Relaxed structures: Pnma Sb2Se3(100) on P63/mmc LiO(10-10)

2 cells of Sb2Se3(100) on 4 of LiO(10-10), with [010] along [1-21-3]; the film is strained by +3.8% and −2.7% in the plane and −0.1% along its normal. The learned potential PET-MAD placed the film on the substrate, for up to three pairs of terminations. DFT then relaxed up to 6 Å on each side of the interface, with the rest of the substrate held and the rest of the film rigid, and the same atoms of each slab alone.

The interface (96 Li, 96 O, 32 Sb and 48 Se atoms), relaxed in r2SCAN+rVV10:
272
Lattice="3.1005 7.5624 0 -9.3014 7.5624 0 0 0 56" pbc="T T F"
Li -4.641 5.667 7.17
Li -1.54 5.667 7.17
Li 1.56 5.667 7.17
Li -4.641 13.229 7.17
O -3.091 4.896 7.891
O 0.01 4.896 7.891
O -6.19 6.44 7.885
O -3.09 6.44 7.885
O 0.01 6.44 7.885
O -6.191 12.458 7.891
O -3.091 12.458 7.891
O -6.19 14.002 7.885
Li -1.556 3.74 8.863
Li -7.753 7.6 8.857
Li -4.652 7.6 8.857
Li -1.552 7.6 8.857
Li 1.549 7.6 8.857
Li -7.757 11.302 8.863
Li -4.657 11.302 8.863
Li -1.556 11.302 8.863
O 0.001 1.125 9.607
O -3.101 2.65 9.605
O 0 2.65 9.605
O -6.2 8.688 9.607
O -3.1 8.688 9.607
O 0.001 8.688 9.607
O -6.201 10.213 9.605
O -3.101 10.213 9.605
Li -6.198 5.67 9.675
Li -3.098 5.67 9.675
Li 0.003 5.67 9.675
Li -6.198 13.232 9.675
Li -1.549 1.89 10.504
O -4.648 4.907 10.548
O -1.548 4.907 10.548
O 1.553 4.907 10.548
O -7.749 6.433 10.545
O -4.649 6.433 10.545
O -1.548 6.433 10.545
O 1.552 6.433 10.545
Li -7.75 9.452 10.504
Li -4.65 9.452 10.504
Li -1.549 9.452 10.504
O -4.648 12.469 10.548
Li 0.001 0.026 11.429
Li -3.103 3.757 11.434
Li -0.003 3.757 11.434
Li -6.2 7.589 11.429
Li -3.1 7.589 11.429
Li 0.001 7.589 11.429
Li -6.204 11.319 11.434
Li -3.103 11.319 11.434
O -1.55 2.66 12.318
Li -4.651 5.672 12.318
Li -1.55 5.672 12.318
Li 1.55 5.672 12.318
O -7.751 8.683 12.318
O -4.651 8.683 12.318
O -1.55 8.683 12.318
O 1.55 8.683 12.318
O -7.751 10.223 12.318
O -4.651 10.223 12.318
O -1.55 10.223 12.318
Li -4.651 13.234 12.318
Li 0 1.891 13.213
O -3.1 4.902 13.213
O 0 4.902 13.213
O -6.201 6.441 13.213
O -3.1 6.441 13.213
O 0 6.441 13.213
Li -6.201 9.453 13.213
Li -3.1 9.453 13.213
Li 0 9.453 13.213
O -6.201 12.464 13.213
O -3.1 12.464 13.213
O -6.201 14.004 13.213
Li -4.651 3.781 14.108
Li -1.55 3.781 14.108
Li 1.55 3.781 14.108
Li -7.751 7.562 14.108
Li -4.651 7.562 14.108
Li -1.55 7.562 14.108
Li 1.55 7.562 14.108
Li -4.651 11.344 14.108
O 0 1.121 15.003
O -3.1 2.66 15.003
O 0 2.66 15.003
Li -6.201 5.672 15.003
Li -3.1 5.672 15.003
Li 0 5.672 15.003
O -6.201 8.683 15.003
O -3.1 8.683 15.003
O 0 8.683 15.003
O -6.201 10.223 15.003
O -3.1 10.223 15.003
Li -6.201 13.234 15.003
Li -1.55 1.891 15.898
O -4.651 4.902 15.898
O -1.55 4.902 15.898
O 1.55 4.902 15.898
O -7.751 6.442 15.898
O -4.651 6.442 15.898
O -1.55 6.441 15.898
O 1.55 6.441 15.898
Li -7.751 9.453 15.898
Li -4.651 9.453 15.898
Li -1.55 9.453 15.898
O -4.651 12.465 15.898
Li 0 0 16.793
Li -3.1 3.781 16.793
Li 0 3.781 16.793
Li -6.201 7.562 16.793
Li -3.1 7.562 16.793
Li 0 7.562 16.793
Li -6.201 11.344 16.793
Li -3.1 11.344 16.793
O -1.55 2.66 17.688
Li -4.651 5.672 17.688
Li -1.55 5.672 17.688
Li 1.55 5.672 17.688
O -7.751 8.683 17.688
O -4.651 8.683 17.688
O -1.55 8.683 17.688
O 1.55 8.683 17.688
O -7.751 10.223 17.688
O -4.651 10.223 17.688
O -1.55 10.223 17.688
Li -4.651 13.234 17.688
Li 0.003 1.891 18.564
O -3.101 4.91 18.594
O -0.001 4.909 18.589
O -6.199 6.435 18.593
O -3.101 6.437 18.593
O -0.002 6.436 18.59
Li -6.201 9.455 18.579
Li -3.102 9.455 18.58
Li -0.001 9.453 18.572
O -6.2 12.47 18.592
O -3.099 12.471 18.596
O -6.2 13.996 18.59
Li -4.653 3.799 19.482
Li -1.547 3.803 19.473
Li 1.553 3.793 19.484
Li -1.55 7.548 19.479
Li 1.556 7.537 19.472
Li -7.751 7.552 19.48
Li -4.657 7.556 19.483
Li -4.654 11.359 19.49
O 0.015 1.127 20.33
O 0.011 2.656 20.342
O -0.013 8.691 20.35
O -3.113 2.658 20.361
Li -6.201 5.678 20.41
Li -3.103 5.679 20.404
Li 0 5.656 20.401
O -6.197 8.688 20.365
O -3.113 8.692 20.365
O -6.199 10.217 20.367
O -3.108 10.22 20.376
Li -6.197 13.233 20.409
Li -1.537 1.891 21.194
O -4.648 4.914 21.328
O -1.55 4.919 21.313
O 1.548 4.907 21.308
O -7.749 6.429 21.316
O -4.652 6.432 21.324
O -1.551 6.436 21.317
O 1.553 6.423 21.3
Li -7.754 9.456 21.255
Li -4.661 9.457 21.279
Li -1.56 9.455 21.251
O -4.651 12.474 21.322
Li -3.076 3.847 22.046
Li 0.028 7.481 22.029
Li 0.002 3.806 22.082
Li -6.218 7.527 22.072
Li -3.111 7.522 22.054
Li -6.218 11.39 22.08
Li -3.11 11.403 22.068
Li -6.197 15.103 22.056
O 1.59 8.673 22.927
O -1.525 2.646 22.986
O -7.758 8.681 23.03
O -1.59 8.687 23.024
O -7.763 10.22 23.048
O -4.673 8.675 23.078
O -4.672 10.22 23.074
O -1.566 10.225 23.093
Li 0.037 9.406 23.625
Li -0.012 1.872 23.843
Li -6.234 9.451 23.825
Li -3.131 9.457 23.803
Se -1.477 4.72 25.598
Se 0.062 8.453 25.907
Se 0.556 1.788 26.518
Sb -3.844 3.42 26.517
Se 2.122 5.629 26.481
Sb -2.297 7.155 26.487
Se -4.906 6.07 27.63
Se -3.377 9.87 27.616
Sb 0.204 4.214 27.706
Sb 1.877 7.905 27.885
Sb -6.189 8.679 28.604
Sb -4.663 12.422 28.575
Se -2.906 3.11 28.904
Se -1.408 6.815 28.888
Se -8.232 7.335 29.729
Se -6.772 11.141 29.665
Sb -3.832 5.581 29.947
Sb -2.408 9.418 29.998
Se -4.792 8.239 30.778
Se -3.262 11.967 30.761
Se -0.124 4.46 31.687
Se 1.427 8.241 31.687
Sb 0.756 1.949 32.465
Sb 2.307 5.73 32.465
Se -3.629 3.559 32.674
Se -2.079 7.34 32.674
Se -7.547 6.923 33.563
Se -5.997 10.704 33.563
Sb -1.63 4.928 33.846
Sb -0.08 8.709 33.846
Sb -4.556 8.113 34.543
Sb -3.005 11.894 34.543
Se -0.227 2.349 34.838
Se 1.323 6.131 34.838
Se -4.127 5.713 35.73
Se -2.577 9.494 35.73
Sb -8.522 7.313 35.943
Sb -6.972 11.094 35.943
Se -6.086 8.589 36.694
Se -4.536 12.37 36.694
Se -1.431 4.811 37.675
Se 0.119 8.592 37.675
Sb -3.86 3.532 38.458
Sb -2.309 7.313 38.458
Se 0.527 1.927 38.665
Se 2.077 5.708 38.665
Se -4.868 6.12 39.558
Se -3.318 9.901 39.558
Sb 0.079 4.337 39.834
Sb 1.629 8.119 39.834
Sb -6.295 8.713 40.543
Sb -4.745 12.494 40.543
Se -2.887 3.137 40.837
Se -1.336 6.918 40.837
Se -8.281 7.335 41.722
Se -6.731 11.116 41.722
Sb -3.898 5.718 41.935
Sb -2.347 9.499 41.935
Se -4.774 8.238 42.7
Se -3.223 12.02 42.7
Se -0.124 4.46 43.674
Se 1.427 8.241 43.674
Sb 0.757 1.893 44.489
Sb 2.307 5.674 44.489
Se -3.657 3.597 44.73
Se -2.107 7.378 44.73
Se -7.557 6.896 45.576
Se -6.007 10.677 45.576
Sb -1.576 4.924 45.84
Sb -0.026 8.705 45.84
Sb -4.399 8.008 46.742
Sb -2.849 11.79 46.742
Se -0.286 2.342 46.812
Se 1.264 6.123 46.812
Sb -8.463 7.263 47.949
Sb -6.912 11.044 47.949
Se -4.056 5.647 47.975
Se -2.506 9.429 47.975
Se -6.131 8.554 48.803
Se -4.581 12.335 48.803

The strained slab of Pnma Sb2Se3(100) alone (32 Sb and 48 Se atoms), relaxed in r2SCAN+rVV10:
80
Lattice="3.1005 7.5624 0 -9.3014 7.5624 0 0 0 38.4" pbc="T T F"
Se -1.448 4.801 7.629
Se 0.101 8.584 7.63
Se 0.6 1.883 8.444
Se 2.151 5.665 8.444
Sb -3.781 3.517 8.477
Sb -2.23 7.297 8.479
Se -4.892 6.15 9.595
Se -3.341 9.931 9.595
Sb 0.268 4.244 9.696
Sb 1.818 8.024 9.697
Sb -6.202 8.743 10.563
Sb -4.652 12.524 10.563
Se -2.886 3.142 10.852
Se -1.335 6.922 10.854
Se -8.275 7.42 11.67
Se -6.725 11.201 11.671
Sb -3.884 5.688 11.933
Sb -2.333 9.469 11.934
Se -4.773 8.281 12.736
Se -3.223 12.061 12.735
Se -0.09 4.522 13.681
Se 1.46 8.304 13.681
Sb 0.79 2.012 14.458
Sb 2.34 5.793 14.458
Se -3.595 3.622 14.667
Se -2.045 7.403 14.667
Se -7.513 6.986 15.556
Se -5.963 10.767 15.556
Sb -1.596 4.991 15.84
Sb -0.046 8.772 15.84
Sb -4.522 8.176 16.537
Sb -2.972 11.957 16.537
Se -0.193 2.412 16.831
Se 1.357 6.194 16.831
Se -4.093 5.776 17.724
Se -2.543 9.557 17.724
Sb -8.488 7.376 17.936
Sb -6.938 11.157 17.936
Se -6.053 8.652 18.688
Se -4.502 12.433 18.688
Se -1.397 4.874 19.668
Se 0.153 8.655 19.668
Sb -3.826 3.595 20.452
Sb -2.276 7.376 20.452
Se 0.561 1.99 20.659
Se 2.111 5.771 20.659
Se -4.834 6.183 21.552
Se -3.284 9.964 21.552
Sb 0.113 4.4 21.827
Sb 1.663 8.182 21.827
Sb -6.261 8.776 22.536
Sb -4.711 12.557 22.536
Se -2.853 3.2 22.831
Se -1.303 6.981 22.831
Se -8.248 7.398 23.716
Se -6.697 11.179 23.716
Sb -3.864 5.781 23.929
Sb -2.314 9.562 23.929
Se -4.74 8.301 24.693
Se -3.19 12.083 24.693
Se -0.09 4.522 25.668
Se 1.46 8.304 25.668
Sb 0.791 1.956 26.482
Sb 2.341 5.737 26.482
Se -3.623 3.66 26.723
Se -2.073 7.441 26.723
Se -7.523 6.959 27.569
Se -5.973 10.74 27.569
Sb -1.542 4.987 27.833
Sb 0.008 8.768 27.833
Sb -4.365 8.072 28.735
Sb -2.815 11.853 28.735
Se -0.252 2.405 28.805
Se 1.298 6.186 28.805
Sb -8.429 7.326 29.942
Sb -6.879 11.107 29.942
Se -4.023 5.71 29.968
Se -2.473 9.492 29.968
Se -6.097 8.617 30.797
Se -4.547 12.398 30.797
